Relaxed structures from a DFT study of these cases:
- MoO2Cl2 adsorbed on a full inhibitor layer of aniline (bound by aniline → C6H6N* + ½ H2; 1.9 per nm²), less one molecule per cell, on bare Ru(0001)
- the reaction MoO2Cl2 → MoO2Cl* + Cl* at a full inhibitor layer of aniline (bound by aniline → C6H6N* + ½ H2; 1.9 per nm²), less one molecule per cell, on bare Ru(0001)
- the reaction MoO2Cl2 → MoO2Cl* + Cl* at a full inhibitor layer of aniline (bound by aniline → C6H6N* + ½ H2; 1.9 per nm²) on bare Ru(0001)
- MoO2Cl2 adsorbed on a full inhibitor layer of aniline (bound by aniline → C6H6N* + ½ H2; 1.9 per nm²) on bare Ru(0001)

They can include metastable forms and reference structures, such as a clean host or a free molecule. Learned potentials proposed many of the starting structures, and made any amorphous part.

A slab (C18Cl2H18MoN3O2Ru100), relaxed in r2SCAN+rVV10 with the first 50 atoms held:
144
Lattice="13.485 0 0 -6.7425 11.6784 0 0 0 22.5" pbc="T T F"
Ru 0 1.557 6
Ru 2.697 1.557 6
Ru 5.394 1.557 6
Ru 8.091 1.557 6
Ru 10.788 1.557 6
Ru -1.349 3.893 6
Ru 1.348 3.893 6
Ru 4.045 3.893 6
Ru 6.742 3.893 6
Ru 9.439 3.893 6
Ru -2.697 6.229 6
Ru 0 6.229 6
Ru 2.697 6.229 6
Ru 5.394 6.229 6
Ru 8.091 6.229 6
Ru -4.046 8.564 6
Ru -1.349 8.564 6
Ru 1.348 8.564 6
Ru 4.045 8.564 6
Ru 6.742 8.564 6
Ru -5.394 10.9 6
Ru -2.697 10.9 6
Ru 0 10.9 6
Ru 2.697 10.9 6
Ru 5.394 10.9 6
Ru 1.348 0.779 8.126
Ru 4.045 0.779 8.126
Ru 6.742 0.779 8.126
Ru 9.439 0.779 8.126
Ru 12.136 0.779 8.126
Ru 0 3.114 8.126
Ru 2.697 3.114 8.126
Ru 5.394 3.114 8.126
Ru 8.091 3.114 8.126
Ru 10.788 3.114 8.126
Ru -1.349 5.45 8.126
Ru 1.348 5.45 8.126
Ru 4.045 5.45 8.126
Ru 6.742 5.45 8.126
Ru 9.439 5.45 8.126
Ru -2.697 7.786 8.126
Ru 0 7.786 8.126
Ru 2.697 7.786 8.126
Ru 5.394 7.786 8.126
Ru 8.091 7.786 8.126
Ru -4.046 10.121 8.126
Ru -1.349 10.121 8.126
Ru 1.348 10.121 8.126
Ru 4.045 10.121 8.126
Ru 6.742 10.121 8.126
Ru -0.007 1.558 10.236
Ru 2.69 1.561 10.246
Ru 10.792 1.563 10.25
Ru -1.346 3.896 10.234
Ru 1.342 3.904 10.248
Ru 4.055 3.893 10.248
Ru 6.75 3.877 10.245
Ru 9.447 3.894 10.248
Ru 0.008 6.222 10.249
Ru 5.4 6.22 10.218
Ru -1.344 8.557 10.234
Ru 4.053 8.558 10.245
Ru -2.693 10.897 10.224
Ru 5.393 1.544 10.25
Ru 8.095 1.546 10.259
Ru -2.702 6.234 10.251
Ru 2.699 6.23 10.258
Ru 8.085 6.236 10.266
Ru -4.048 8.569 10.255
Ru 1.344 8.571 10.256
Ru 6.746 8.571 10.267
Ru -5.397 10.901 10.267
Ru -0.002 10.902 10.262
Ru 2.7 10.907 10.272
Ru 5.388 10.909 10.259
Ru 1.341 0.813 12.291
Ru 4.022 0.818 12.293
Ru 6.738 0.809 12.328
Ru 12.143 0.778 12.331
Ru 0.018 3.107 12.311
Ru 2.691 3.113 12.267
Ru 5.401 3.105 12.289
Ru 8.129 3.096 12.265
Ru 4.055 5.435 12.315
Ru 6.791 5.377 12.323
Ru 1.377 5.452 12.339
Ru 9.471 5.453 12.272
Ru 5.411 7.75 12.299
Ru -2.679 7.815 12.265
Ru 0.047 7.806 12.275
Ru 2.655 7.798 12.276
Ru 8.117 7.767 12.347
Ru -4.038 10.133 12.317
Ru 1.357 10.085 12.285
Ru 3.986 10.052 12.331
Ru 9.439 0.782 12.35
Ru 10.818 3.138 12.36
Ru -1.375 5.536 12.373
Ru -1.319 10.081 12.373
Ru 6.776 10.116 12.365
C 5.37 0.141 14.422
C 4.055 0.748 14.428
N 6.462 0.959 14.421
C -0.181 3.416 14.436
C 5.638 4.62 14.399
C 0.058 4.846 14.431
C -2.403 5.256 14.42
C 4.375 6.725 14.44
C 6.868 6.78 14.428
C 5.598 7.476 14.423
O 4.019 9.855 14.367
O 6.785 10.223 14.416
C -3.857 11.588 14.413
C -1.55 2.964 14.498
C 10.825 3.834 14.488
N 1.337 5.305 14.464
C 4.373 5.301 14.47
C 6.878 5.336 14.477
C -1.066 5.753 14.492
N 8.009 7.526 14.46
C -2.45 9.576 14.464
C -3.762 10.168 14.476
C -1.261 10.371 14.513
Mo 5.251 11.138 14.473
H 5.67 3.554 14.649
H 1.929 0.356 14.694
H -3.195 5.928 14.742
H 8.784 6.929 14.737
H 3.477 7.261 14.741
H 7.288 0.498 14.803
Cl 9.566 0.788 14.771
H 3.981 1.748 14.844
H 3.496 4.783 14.838
H 1.347 6.281 14.761
H -0.871 6.765 14.84
H -2.379 8.532 14.769
H -4.604 9.589 14.838
H 11.761 1.996 14.927
H 0.565 2.812 14.946
H 9.899 3.482 14.929
H 7.762 4.829 14.853
H 5.611 8.458 14.867
H -0.344 9.963 14.927
Cl 12.541 0.414 16.547

A slab (C18Cl2H18MoN3O2Ru100), relaxed in r2SCAN+rVV10 with the first 50 atoms held:
144
Lattice="13.485 0 0 -6.7425 11.6784 0 0 0 22.5" pbc="T T F"
Ru 0 1.557 6
Ru 2.697 1.557 6
Ru 5.394 1.557 6
Ru 8.091 1.557 6
Ru 10.788 1.557 6
Ru -1.349 3.893 6
Ru 1.348 3.893 6
Ru 4.045 3.893 6
Ru 6.742 3.893 6
Ru 9.439 3.893 6
Ru -2.697 6.229 6
Ru 0 6.229 6
Ru 2.697 6.229 6
Ru 5.394 6.229 6
Ru 8.091 6.229 6
Ru -4.046 8.564 6
Ru -1.349 8.564 6
Ru 1.348 8.564 6
Ru 4.045 8.564 6
Ru 6.742 8.564 6
Ru -5.394 10.9 6
Ru -2.697 10.9 6
Ru 0 10.9 6
Ru 2.697 10.9 6
Ru 5.394 10.9 6
Ru 1.348 0.779 8.126
Ru 4.045 0.779 8.126
Ru 6.742 0.779 8.126
Ru 9.439 0.779 8.126
Ru 12.136 0.779 8.126
Ru 0 3.114 8.126
Ru 2.697 3.114 8.126
Ru 5.394 3.114 8.126
Ru 8.091 3.114 8.126
Ru 10.788 3.114 8.126
Ru -1.349 5.45 8.126
Ru 1.348 5.45 8.126
Ru 4.045 5.45 8.126
Ru 6.742 5.45 8.126
Ru 9.439 5.45 8.126
Ru -2.697 7.786 8.126
Ru 0 7.786 8.126
Ru 2.697 7.786 8.126
Ru 5.394 7.786 8.126
Ru 8.091 7.786 8.126
Ru -4.046 10.121 8.126
Ru -1.349 10.121 8.126
Ru 1.348 10.121 8.126
Ru 4.045 10.121 8.126
Ru 6.742 10.121 8.126
Ru -0.005 1.563 10.246
Ru -1.349 3.902 10.229
Ru 1.346 3.906 10.246
Ru 6.748 3.881 10.247
Ru 9.445 3.899 10.246
Ru 5.398 6.223 10.226
Ru -1.344 8.557 10.235
Ru 4.046 8.559 10.22
Ru -2.693 10.903 10.228
Ru 5.395 10.889 10.224
Ru 8.097 1.543 10.263
Ru 2.686 1.559 10.264
Ru 5.392 1.55 10.256
Ru 10.789 1.554 10.273
Ru 4.058 3.894 10.252
Ru -2.706 6.233 10.255
Ru 0.005 6.22 10.265
Ru 2.698 6.225 10.265
Ru 8.087 6.233 10.271
Ru -4.047 8.568 10.259
Ru 1.351 8.569 10.269
Ru 6.744 8.552 10.254
Ru -5.38 10.897 10.251
Ru 0.003 10.906 10.273
Ru 2.713 10.899 10.254
Ru 12.162 0.737 12.278
Ru 1.332 0.798 12.29
Ru 4.029 0.834 12.33
Ru 6.747 0.809 12.336
Ru 0.016 3.12 12.294
Ru 2.698 3.127 12.271
Ru 5.41 3.117 12.289
Ru 8.117 3.105 12.264
Ru 10.801 3.128 12.341
Ru 1.367 5.449 12.348
Ru 4.06 5.438 12.325
Ru 6.791 5.39 12.339
Ru 9.467 5.453 12.288
Ru -2.684 7.807 12.274
Ru 0.024 7.786 12.275
Ru 2.682 7.788 12.286
Ru 5.396 7.8 12.31
Ru -4.03 10.134 12.321
Ru -1.335 10.093 12.332
Ru 1.335 10.072 12.342
Ru 4.078 10.086 12.349
Ru 6.726 10.13 12.28
Ru 9.445 0.832 12.355
Ru -1.379 5.522 12.372
Ru 8.11 7.789 12.35
Cl 6.54 11.483 14.319
C 5.456 0.086 14.431
N 6.601 0.823 14.442
O 9.564 0.768 14.442
C -0.19 3.325 14.432
C 5.652 4.719 14.423
C -0.015 4.768 14.441
C -2.494 5.047 14.421
C 6.855 6.897 14.434
C 5.579 7.58 14.433
O 1.498 9.84 14.42
Mo 3.079 10.677 14.446
C 2.977 0.12 14.462
C 4.213 0.82 14.471
C -1.534 2.793 14.493
C 10.806 3.616 14.503
N 1.247 5.284 14.474
C 4.378 5.383 14.485
C 6.883 5.451 14.49
C -1.182 5.621 14.507
C 4.366 6.809 14.45
N 7.982 7.665 14.476
C -2.61 9.647 14.453
C -1.34 10.309 14.484
C -3.845 10.367 14.481
H 5.697 3.658 14.686
H 10.155 5.677 14.725
H -2.639 8.592 14.728
H 7.398 0.281 14.766
H 2.098 0.678 14.759
H 11.82 1.775 14.825
H 1.215 6.254 14.794
H 8.773 7.092 14.765
H 3.455 7.319 14.76
H 4.252 1.828 14.871
H 0.605 2.751 14.898
H 9.881 3.215 14.899
H 3.506 4.861 14.863
H 7.771 4.961 14.878
H -1.049 6.628 14.892
H 5.577 8.571 14.866
H -0.474 9.79 14.871
H -4.731 9.873 14.86
Cl 4.12 9.963 16.376

A slab (C18Cl2H18MoN3O2Ru100), relaxed in r2SCAN+rVV10 with the first 50 atoms held:
144
Lattice="13.485 0 0 -6.7425 11.6784 0 0 0 22.5" pbc="T T F"
Ru 0 1.557 6
Ru 2.697 1.557 6
Ru 5.394 1.557 6
Ru 8.091 1.557 6
Ru 10.788 1.557 6
Ru -1.349 3.893 6
Ru 1.348 3.893 6
Ru 4.045 3.893 6
Ru 6.742 3.893 6
Ru 9.439 3.893 6
Ru -2.697 6.229 6
Ru 0 6.229 6
Ru 2.697 6.229 6
Ru 5.394 6.229 6
Ru 8.091 6.229 6
Ru -4.046 8.564 6
Ru -1.349 8.564 6
Ru 1.348 8.564 6
Ru 4.045 8.564 6
Ru 6.742 8.564 6
Ru -5.394 10.9 6
Ru -2.697 10.9 6
Ru 0 10.9 6
Ru 2.697 10.9 6
Ru 5.394 10.9 6
Ru 1.348 0.779 8.126
Ru 4.045 0.779 8.126
Ru 6.742 0.779 8.126
Ru 9.439 0.779 8.126
Ru 12.136 0.779 8.126
Ru 0 3.114 8.126
Ru 2.697 3.114 8.126
Ru 5.394 3.114 8.126
Ru 8.091 3.114 8.126
Ru 10.788 3.114 8.126
Ru -1.349 5.45 8.126
Ru 1.348 5.45 8.126
Ru 4.045 5.45 8.126
Ru 6.742 5.45 8.126
Ru 9.439 5.45 8.126
Ru -2.697 7.786 8.126
Ru 0 7.786 8.126
Ru 2.697 7.786 8.126
Ru 5.394 7.786 8.126
Ru 8.091 7.786 8.126
Ru -4.046 10.121 8.126
Ru -1.349 10.121 8.126
Ru 1.348 10.121 8.126
Ru 4.045 10.121 8.126
Ru 6.742 10.121 8.126
Ru 2.682 1.565 10.235
Ru -1.35 3.895 10.235
Ru 1.34 3.9 10.247
Ru 9.446 3.889 10.248
Ru 5.402 6.222 10.225
Ru -1.347 8.558 10.238
Ru 1.35 8.558 10.208
Ru 6.749 8.559 10.242
Ru -2.704 10.901 10.216
Ru 8.108 1.535 10.29
Ru 10.78 1.536 10.274
Ru -0.013 1.56 10.258
Ru 5.399 1.551 10.255
Ru 4.057 3.899 10.254
Ru 6.752 3.88 10.253
Ru -2.703 6.234 10.255
Ru 0.004 6.222 10.26
Ru 2.711 6.228 10.266
Ru 8.087 6.23 10.266
Ru -4.048 8.565 10.259
Ru 4.047 8.564 10.266
Ru -5.389 10.906 10.257
Ru -0.004 10.922 10.268
Ru 2.697 10.912 10.256
Ru 5.396 10.906 10.262
Ru 1.324 0.782 12.305
Ru 4.01 0.835 12.287
Ru 12.189 0.753 12.3
Ru 0.032 3.113 12.316
Ru 2.698 3.129 12.262
Ru 5.407 3.111 12.294
Ru 8.125 3.1 12.275
Ru 10.807 3.13 12.343
Ru 4.064 5.447 12.32
Ru 6.792 5.383 12.336
Ru 1.382 5.456 12.331
Ru 9.467 5.453 12.279
Ru -2.689 7.808 12.275
Ru 0.021 7.819 12.263
Ru 2.656 7.826 12.296
Ru 5.424 7.78 12.306
Ru 8.112 7.779 12.346
Ru -4.063 10.125 12.33
Ru -1.361 10.115 12.317
Ru 1.313 10.087 12.318
Ru 4.153 10.098 12.339
Ru 6.752 10.151 12.273
Ru 6.712 0.808 12.364
Ru -1.378 5.529 12.372
Ru 9.432 0.782 12.495
O 1.579 8.829 13.935
C 2.713 0.042 14.368
C 5.2 0.138 14.409
C 3.926 0.813 14.414
N 6.323 0.92 14.444
C -0.014 3.4 14.445
C 5.652 4.698 14.412
C 0.108 4.851 14.435
C -2.359 5.059 14.428
C 6.884 6.856 14.438
C 5.618 7.558 14.448
O 4.252 10.079 14.431
C -1.329 2.814 14.463
C 10.981 3.623 14.475
N 1.347 5.405 14.457
C 4.392 5.385 14.483
C 6.894 5.411 14.486
C -1.078 5.675 14.501
C 4.397 6.81 14.48
N 8.018 7.609 14.477
C -2.742 9.635 14.461
C -4.007 10.295 14.488
C -1.498 10.359 14.463
Mo 2.544 10.471 14.453
H 1.777 0.549 14.631
H 5.677 3.633 14.665
H -3.223 5.646 14.738
H 1.287 6.386 14.737
H 8.807 7.022 14.744
H 3.904 1.819 14.823
H 12.062 1.782 14.793
H 3.498 7.328 14.8
H -2.72 8.586 14.759
H -4.873 9.752 14.844
H 7.075 0.455 14.945
Cl 9.351 1.102 14.929
H 0.807 2.86 14.905
H 3.512 4.873 14.853
H 7.776 4.907 14.87
H -0.963 6.691 14.866
H 5.63 8.554 14.869
H -0.626 9.898 14.916
H 10.091 3.248 14.954
Cl 1.525 10.186 16.579

A slab (C18Cl2H18MoN3O2Ru100), relaxed in r2SCAN+rVV10 with the first 50 atoms held:
144
Lattice="13.485 0 0 -6.7425 11.6784 0 0 0 22.5" pbc="T T F"
Ru 0 1.557 6
Ru 2.697 1.557 6
Ru 5.394 1.557 6
Ru 8.091 1.557 6
Ru 10.788 1.557 6
Ru -1.349 3.893 6
Ru 1.348 3.893 6
Ru 4.045 3.893 6
Ru 6.742 3.893 6
Ru 9.439 3.893 6
Ru -2.697 6.229 6
Ru 0 6.229 6
Ru 2.697 6.229 6
Ru 5.394 6.229 6
Ru 8.091 6.229 6
Ru -4.046 8.564 6
Ru -1.349 8.564 6
Ru 1.348 8.564 6
Ru 4.045 8.564 6
Ru 6.742 8.564 6
Ru -5.394 10.9 6
Ru -2.697 10.9 6
Ru 0 10.9 6
Ru 2.697 10.9 6
Ru 5.394 10.9 6
Ru 1.348 0.779 8.126
Ru 4.045 0.779 8.126
Ru 6.742 0.779 8.126
Ru 9.439 0.779 8.126
Ru 12.136 0.779 8.126
Ru 0 3.114 8.126
Ru 2.697 3.114 8.126
Ru 5.394 3.114 8.126
Ru 8.091 3.114 8.126
Ru 10.788 3.114 8.126
Ru -1.349 5.45 8.126
Ru 1.348 5.45 8.126
Ru 4.045 5.45 8.126
Ru 6.742 5.45 8.126
Ru 9.439 5.45 8.126
Ru -2.697 7.786 8.126
Ru 0 7.786 8.126
Ru 2.697 7.786 8.126
Ru 5.394 7.786 8.126
Ru 8.091 7.786 8.126
Ru -4.046 10.121 8.126
Ru -1.349 10.121 8.126
Ru 1.348 10.121 8.126
Ru 4.045 10.121 8.126
Ru 6.742 10.121 8.126
Ru -0.004 1.56 10.226
Ru 8.092 1.551 10.249
Ru -1.345 3.893 10.229
Ru 6.746 3.884 10.246
Ru 5.399 6.223 10.223
Ru -1.348 8.559 10.235
Ru 1.344 8.564 10.244
Ru 4.048 8.55 10.224
Ru -2.694 10.901 10.229
Ru 5.389 1.546 10.254
Ru 2.687 1.559 10.254
Ru 10.801 1.557 10.268
Ru 1.341 3.901 10.254
Ru 4.051 3.893 10.251
Ru 9.444 3.897 10.257
Ru -2.706 6.237 10.259
Ru 0.002 6.216 10.258
Ru 2.693 6.226 10.263
Ru 8.083 6.237 10.273
Ru -4.047 8.571 10.263
Ru 6.744 8.568 10.267
Ru -5.391 10.904 10.254
Ru -0.003 10.904 10.259
Ru 2.7 10.904 10.26
Ru 5.394 10.896 10.255
Ru 12.102 0.736 12.318
Ru 1.34 0.8 12.279
Ru 4.027 0.827 12.316
Ru 6.747 0.815 12.318
Ru 0.026 3.093 12.334
Ru 2.696 3.12 12.271
Ru 5.402 3.113 12.287
Ru 8.112 3.106 12.267
Ru 10.797 3.142 12.331
Ru 4.052 5.439 12.319
Ru 6.782 5.391 12.337
Ru 1.365 5.465 12.348
Ru 9.455 5.467 12.29
Ru -2.677 7.808 12.278
Ru 0.039 7.806 12.265
Ru 2.659 7.796 12.268
Ru 5.396 7.78 12.298
Ru -4.034 10.141 12.316
Ru 1.345 10.086 12.271
Ru 3.997 10.063 12.331
Ru 6.756 10.154 12.334
Ru 9.431 0.806 12.368
Ru -1.371 5.516 12.353
Ru 8.109 7.789 12.357
Ru -1.314 10.078 12.378
C 5.508 0.147 14.432
O 9.439 0.871 14.448
N 6.603 0.955 14.415
C 5.622 4.704 14.42
C -2.419 4.878 14.424
C 0.07 4.875 14.446
C 4.329 6.79 14.431
C 6.821 6.888 14.437
C 5.538 7.568 14.428
O 3.581 9.863 14.353
C -3.719 11.655 14.44
C 4.206 0.781 14.453
C -1.206 2.751 14.516
C 0.051 3.423 14.469
C 11.027 3.441 14.49
C 4.348 5.365 14.477
C 6.849 5.441 14.489
N 1.273 5.496 14.489
C -1.185 5.597 14.496
N 7.958 7.641 14.479
C -2.366 9.607 14.459
C -3.669 10.228 14.469
C -1.159 10.374 14.515
Mo 4.176 11.531 14.516
H 2.089 0.452 14.727
H 5.672 3.643 14.681
H 10.156 5.411 14.701
H 1.147 6.483 14.719
H 3.415 7.305 14.722
Cl 6.616 10.8 14.704
H 7.458 0.511 14.755
H 8.741 7.054 14.764
H -2.32 8.561 14.763
H 4.16 1.784 14.862
H 0.916 2.944 14.918
H 10.164 2.958 14.936
H 3.475 4.847 14.853
H 7.736 4.953 14.884
H -1.164 6.611 14.882
H 5.514 8.558 14.861
H -4.506 9.667 14.87
H -0.248 9.939 14.914
H 12.319 1.762 14.959
Cl 11.204 0.272 16.834

A slab (C18Cl2H18MoN3O2Ru100), relaxed in r2SCAN+rVV10 with the first 50 atoms held:
144
Lattice="13.485 0 0 -6.7425 11.6784 0 0 0 22.5" pbc="T T F"
Ru 0 1.557 6
Ru 2.697 1.557 6
Ru 5.394 1.557 6
Ru 8.091 1.557 6
Ru 10.788 1.557 6
Ru -1.349 3.893 6
Ru 1.348 3.893 6
Ru 4.045 3.893 6
Ru 6.742 3.893 6
Ru 9.439 3.893 6
Ru -2.697 6.229 6
Ru 0 6.229 6
Ru 2.697 6.229 6
Ru 5.394 6.229 6
Ru 8.091 6.229 6
Ru -4.046 8.564 6
Ru -1.349 8.564 6
Ru 1.348 8.564 6
Ru 4.045 8.564 6
Ru 6.742 8.564 6
Ru -5.394 10.9 6
Ru -2.697 10.9 6
Ru 0 10.9 6
Ru 2.697 10.9 6
Ru 5.394 10.9 6
Ru 1.348 0.779 8.126
Ru 4.045 0.779 8.126
Ru 6.742 0.779 8.126
Ru 9.439 0.779 8.126
Ru 12.136 0.779 8.126
Ru 0 3.114 8.126
Ru 2.697 3.114 8.126
Ru 5.394 3.114 8.126
Ru 8.091 3.114 8.126
Ru 10.788 3.114 8.126
Ru -1.349 5.45 8.126
Ru 1.348 5.45 8.126
Ru 4.045 5.45 8.126
Ru 6.742 5.45 8.126
Ru 9.439 5.45 8.126
Ru -2.697 7.786 8.126
Ru 0 7.786 8.126
Ru 2.697 7.786 8.126
Ru 5.394 7.786 8.126
Ru 8.091 7.786 8.126
Ru -4.046 10.121 8.126
Ru -1.349 10.121 8.126
Ru 1.348 10.121 8.126
Ru 4.045 10.121 8.126
Ru 6.742 10.121 8.126
Ru -0.004 1.56 10.226
Ru -1.345 3.893 10.23
Ru 6.745 3.884 10.245
Ru 5.399 6.223 10.222
Ru 4.048 8.55 10.223
Ru -1.348 8.559 10.235
Ru 1.344 8.564 10.244
Ru -2.695 10.9 10.229
Ru 5.389 1.546 10.254
Ru 2.687 1.559 10.254
Ru 8.092 1.551 10.25
Ru 10.801 1.557 10.269
Ru 1.34 3.901 10.254
Ru 4.051 3.893 10.251
Ru 9.444 3.896 10.255
Ru -2.706 6.236 10.259
Ru 0.002 6.215 10.258
Ru 2.693 6.226 10.262
Ru 8.083 6.237 10.272
Ru -4.048 8.571 10.263
Ru 6.744 8.567 10.267
Ru -5.391 10.904 10.253
Ru -0.002 10.903 10.258
Ru 2.701 10.904 10.26
Ru 5.394 10.895 10.255
Ru 12.103 0.737 12.317
Ru 1.34 0.798 12.279
Ru 4.026 0.827 12.316
Ru 6.746 0.814 12.318
Ru 0.026 3.091 12.342
Ru 2.695 3.12 12.272
Ru 5.402 3.114 12.287
Ru 8.113 3.106 12.267
Ru 10.798 3.143 12.328
Ru 4.052 5.44 12.317
Ru 6.782 5.391 12.336
Ru -1.371 5.514 12.349
Ru 1.365 5.469 12.349
Ru 9.454 5.466 12.289
Ru -2.677 7.808 12.277
Ru 0.037 7.806 12.265
Ru 2.661 7.796 12.266
Ru 5.396 7.779 12.296
Ru -4.035 10.141 12.315
Ru 1.345 10.086 12.271
Ru 3.999 10.063 12.328
Ru 6.756 10.154 12.334
Ru 9.431 0.806 12.369
Ru 8.109 7.789 12.357
Ru -1.315 10.077 12.381
C 5.508 0.152 14.432
O 9.429 0.86 14.449
N 6.599 0.963 14.415
C 5.625 4.698 14.421
C -2.405 4.854 14.429
C 0.082 4.898 14.449
C 4.329 6.781 14.431
C 6.82 6.884 14.437
C 5.536 7.561 14.427
O 3.59 9.866 14.353
C -3.719 11.65 14.442
C 4.203 0.78 14.453
C -1.15 2.751 14.516
C 0.09 3.447 14.478
C 11.067 3.418 14.485
C 4.349 5.357 14.475
C 6.85 5.437 14.489
N 1.274 5.539 14.491
C -1.186 5.596 14.495
N 7.956 7.638 14.479
C -2.358 9.606 14.459
C -3.663 10.224 14.468
C -1.155 10.379 14.517
Mo 4.177 11.534 14.519
H 2.087 0.444 14.729
H 5.677 3.637 14.682
H 10.159 5.37 14.704
H 1.133 6.526 14.709
H 3.414 7.294 14.723
Cl 6.615 10.787 14.707
H 7.456 0.523 14.756
H 3.475 4.837 14.847
H 8.74 7.051 14.763
H -2.309 8.561 14.765
H 4.153 1.784 14.859
H 12.393 1.758 14.943
H 10.214 2.92 14.932
H 0.969 2.984 14.916
H 7.739 4.949 14.878
H -1.185 6.612 14.879
H 5.51 8.552 14.858
H -4.499 9.658 14.866
H -0.241 9.947 14.912
Cl 11.225 0.314 16.826

A slab (C18Cl2H18MoN3O2Ru100), relaxed in r2SCAN+rVV10 with the first 50 atoms held:
144
Lattice="13.485 0 0 -6.7425 11.6784 0 0 0 22.5" pbc="T T F"
Ru 0 1.557 6
Ru 2.697 1.557 6
Ru 5.394 1.557 6
Ru 8.091 1.557 6
Ru 10.788 1.557 6
Ru -1.349 3.893 6
Ru 1.348 3.893 6
Ru 4.045 3.893 6
Ru 6.742 3.893 6
Ru 9.439 3.893 6
Ru -2.697 6.229 6
Ru 0 6.229 6
Ru 2.697 6.229 6
Ru 5.394 6.229 6
Ru 8.091 6.229 6
Ru -4.046 8.564 6
Ru -1.349 8.564 6
Ru 1.348 8.564 6
Ru 4.045 8.564 6
Ru 6.742 8.564 6
Ru -5.394 10.9 6
Ru -2.697 10.9 6
Ru 0 10.9 6
Ru 2.697 10.9 6
Ru 5.394 10.9 6
Ru 1.348 0.779 8.126
Ru 4.045 0.779 8.126
Ru 6.742 0.779 8.126
Ru 9.439 0.779 8.126
Ru 12.136 0.779 8.126
Ru 0 3.114 8.126
Ru 2.697 3.114 8.126
Ru 5.394 3.114 8.126
Ru 8.091 3.114 8.126
Ru 10.788 3.114 8.126
Ru -1.349 5.45 8.126
Ru 1.348 5.45 8.126
Ru 4.045 5.45 8.126
Ru 6.742 5.45 8.126
Ru 9.439 5.45 8.126
Ru -2.697 7.786 8.126
Ru 0 7.786 8.126
Ru 2.697 7.786 8.126
Ru 5.394 7.786 8.126
Ru 8.091 7.786 8.126
Ru -4.046 10.121 8.126
Ru -1.349 10.121 8.126
Ru 1.348 10.121 8.126
Ru 4.045 10.121 8.126
Ru 6.742 10.121 8.126
Ru -0.004 1.564 10.246
Ru -1.348 3.903 10.229
Ru 1.346 3.906 10.247
Ru 6.748 3.881 10.247
Ru 9.445 3.899 10.246
Ru 5.399 6.224 10.226
Ru -1.344 8.557 10.234
Ru 4.047 8.559 10.22
Ru -2.693 10.904 10.228
Ru 5.395 10.888 10.224
Ru 8.097 1.543 10.263
Ru 2.687 1.559 10.264
Ru 5.393 1.55 10.256
Ru 10.79 1.554 10.273
Ru 4.058 3.893 10.252
Ru -2.706 6.234 10.255
Ru 0.006 6.219 10.266
Ru 2.698 6.225 10.265
Ru 8.088 6.232 10.271
Ru -4.047 8.568 10.26
Ru 1.352 8.569 10.269
Ru 6.745 8.552 10.254
Ru -5.38 10.897 10.25
Ru 0.003 10.906 10.273
Ru 2.713 10.9 10.253
Ru 12.162 0.735 12.278
Ru 1.332 0.798 12.289
Ru 4.03 0.833 12.329
Ru 6.748 0.809 12.336
Ru 0.017 3.118 12.295
Ru 2.698 3.127 12.272
Ru 5.41 3.117 12.289
Ru 8.118 3.105 12.264
Ru 10.799 3.129 12.341
Ru 1.368 5.45 12.35
Ru 4.06 5.437 12.326
Ru 6.791 5.39 12.34
Ru 9.467 5.453 12.29
Ru -2.683 7.808 12.275
Ru 0.024 7.787 12.275
Ru 2.682 7.788 12.286
Ru 5.396 7.799 12.31
Ru -4.031 10.135 12.32
Ru -1.334 10.093 12.332
Ru 1.335 10.072 12.342
Ru 4.078 10.086 12.348
Ru 6.726 10.13 12.28
Ru 9.445 0.832 12.355
Ru -1.378 5.523 12.369
Ru 8.111 7.789 12.351
Cl 6.538 11.476 14.322
C 5.456 0.084 14.431
N 6.6 0.822 14.442
O 9.564 0.767 14.442
C -0.183 3.331 14.432
C 5.651 4.72 14.421
C -0.016 4.775 14.44
C -2.498 5.042 14.419
C 4.368 6.812 14.449
C 6.858 6.898 14.436
C 5.581 7.582 14.433
O 1.499 9.838 14.42
Mo 3.08 10.677 14.446
C 2.976 0.112 14.461
C 4.211 0.815 14.471
C -1.525 2.791 14.488
C 10.809 3.609 14.5
N 1.244 5.296 14.476
C 4.378 5.387 14.484
C 6.883 5.452 14.49
C -1.188 5.621 14.505
N 7.985 7.665 14.478
C -2.605 9.642 14.456
C -1.337 10.306 14.485
C -3.84 10.359 14.481
H 5.695 3.66 14.685
H 10.148 5.666 14.724
H -2.631 8.586 14.73
H 7.397 0.282 14.767
H 2.095 0.667 14.757
H 11.833 1.772 14.819
H 1.208 6.266 14.792
H 8.776 7.092 14.765
H 3.457 7.324 14.76
H 4.247 1.822 14.871
H 0.612 2.762 14.904
H 9.888 3.203 14.903
H 3.507 4.866 14.868
H 7.77 4.961 14.88
H -1.06 6.629 14.891
H 5.58 8.574 14.865
H -0.467 9.79 14.869
H -4.727 9.862 14.857
Cl 4.118 9.962 16.378
